Relaxed structures: Fe9Ge

Hydrostatic pressure was applied to Fe9Ge. The atoms and the lattice relaxed at each pressure.

Fe9Ge (C2/m), spin-polarized, relaxed in HSE06:
{"group": "C2/m", "cell": {"a": 12.231, "b": 4.214, "c": 5.021, "beta": 104.83}, "sites": [["Fe", "2a", 0, 0, 0], ["Fe", "4i", 0.0977, 0.5, 0.8959], ["Fe", "4i", 0.1015, 0.5, 0.392], ["Fe", "4i", 0.2005, 0, 0.2995], ["Fe", "4i", 0.2054, 0, 0.8067], ["Ge", "2c", 0, 0, 0.5]]}

Fe9Ge (C2/m), at 5 GPa, spin-polarized, relaxed in r2SCAN:
{"group": "C2/m", "cell": {"a": 12.085, "b": 4.008, "c": 4.93, "beta": 105.82}, "sites": [["Fe", "2a", 0, 0, 0], ["Fe", "4i", 0.0987, 0.5, 0.8927], ["Fe", "4i", 0.1027, 0.5, 0.3939], ["Fe", "4i", 0.1989, 0, 0.3003], ["Fe", "4i", 0.2025, 0, 0.8046], ["Ge", "2c", 0, 0, 0.5]]}

Fe9Ge (C2/m), at 5 GPa, spin-polarized, relaxed in PBEsol:
{"group": "C2/m", "cell": {"a": 11.837, "b": 3.934, "c": 4.831, "beta": 105.87}, "sites": [["Fe", "2a", 0, 0, 0], ["Fe", "4i", 0.0999, 0.5, 0.8961], ["Fe", "4i", 0.1033, 0.5, 0.3974], ["Fe", "4i", 0.1994, 0, 0.3007], ["Fe", "4i", 0.2025, 0, 0.8052], ["Ge", "2c", 0, 0, 0.5]]}

Fe9Ge (C2/m), at 5 GPa, spin-polarized, relaxed in HSE06:
{"group": "C2/m", "cell": {"a": 12.119, "b": 4.157, "c": 4.972, "beta": 104.97}, "sites": [["Fe", "2a", 0, 0, 0], ["Fe", "4i", 0.0977, 0.5, 0.896], ["Fe", "4i", 0.1015, 0.5, 0.3935], ["Fe", "4i", 0.2002, 0, 0.2998], ["Fe", "4i", 0.2051, 0, 0.8067], ["Ge", "2c", 0, 0, 0.5]]}

Fe9Ge (C2/m), at 10 GPa, spin-polarized, relaxed in r2SCAN:
{"group": "C2/m", "cell": {"a": 11.984, "b": 3.978, "c": 4.892, "beta": 105.79}, "sites": [["Fe", "2a", 0, 0, 0], ["Fe", "4i", 0.0987, 0.5, 0.8926], ["Fe", "4i", 0.1027, 0.5, 0.3942], ["Fe", "4i", 0.1989, 0, 0.3004], ["Fe", "4i", 0.2024, 0, 0.8048], ["Ge", "2c", 0, 0, 0.5]]}

Fe9Ge (C2/m), at 10 GPa, spin-polarized, relaxed in PBEsol:
{"group": "C2/m", "cell": {"a": 11.756, "b": 3.903, "c": 4.796, "beta": 105.92}, "sites": [["Fe", "2a", 0, 0, 0], ["Fe", "4i", 0.0999, 0.5, 0.896], ["Fe", "4i", 0.1032, 0.5, 0.3975], ["Fe", "4i", 0.1995, 0, 0.3005], ["Fe", "4i", 0.2024, 0, 0.8047], ["Ge", "2c", 0, 0, 0.5]]}

Fe9Ge (C2/m), at 10 GPa, spin-polarized, relaxed in HSE06:
{"group": "C2/m", "cell": {"a": 12.018, "b": 4.11, "c": 4.928, "beta": 105.1}, "sites": [["Fe", "2a", 0, 0, 0], ["Fe", "4i", 0.0979, 0.5, 0.8961], ["Fe", "4i", 0.1016, 0.5, 0.394], ["Fe", "4i", 0.1999, 0, 0.3], ["Fe", "4i", 0.2049, 0, 0.807], ["Ge", "2c", 0, 0, 0.5]]}

Fe9Ge (C2/m), at 20 GPa, spin-polarized, relaxed in r2SCAN:
{"group": "C2/m", "cell": {"a": 11.823, "b": 3.926, "c": 4.828, "beta": 105.8}, "sites": [["Fe", "2a", 0, 0, 0], ["Fe", "4i", 0.0987, 0.5, 0.8924], ["Fe", "4i", 0.1026, 0.5, 0.3946], ["Fe", "4i", 0.1989, 0, 0.3004], ["Fe", "4i", 0.2024, 0, 0.8048], ["Ge", "2c", 0, 0, 0.5]]}

Fe9Ge (C2/m), at 20 GPa, spin-polarized, relaxed in PBEsol:
{"group": "C2/m", "cell": {"a": 11.606, "b": 3.856, "c": 4.733, "beta": 105.88}, "sites": [["Fe", "2a", 0, 0, 0], ["Fe", "4i", 0.0999, 0.5, 0.8964], ["Fe", "4i", 0.103, 0.5, 0.3975], ["Fe", "4i", 0.1997, 0, 0.3002], ["Fe", "4i", 0.2023, 0, 0.8041], ["Ge", "2c", 0, 0, 0.5]]}

Fe9Ge (C2/m), at 20 GPa, spin-polarized, relaxed in HSE06:
{"group": "C2/m", "cell": {"a": 11.924, "b": 3.985, "c": 4.87, "beta": 105.38}, "sites": [["Fe", "2a", 0, 0, 0], ["Fe", "4i", 0.0975, 0.5, 0.8918], ["Fe", "4i", 0.102, 0.5, 0.3939], ["Fe", "4i", 0.1995, 0, 0.2985], ["Fe", "4i", 0.2027, 0, 0.8029], ["Ge", "2c", 0, 0, 0.5]]}
